Relaxed surfaces of Ca2N (R-3m)

Miller indices refer to the conventional cell with roughly a = 3.6 Å, c = 19.0 Å. A slab's termination, or an adsorbate's site, needn't be the most stable one. Unless it was free, the lattice is the bulk crystal's, which may come from another functional.

A (0001) slab (4 Ca and 2 N atoms), relaxed in r2SCAN+rVV10:
6
Lattice="3.5798 0 0 -1.7899 3.1002 0 0 0 23.9132" pbc="T T F"
Ca 0 0 7.601
N 0 2.067 8.765
Ca 1.79 1.033 10.099
Ca 0 2.067 13.814
N 1.79 1.033 15.148
Ca 0 0 16.312
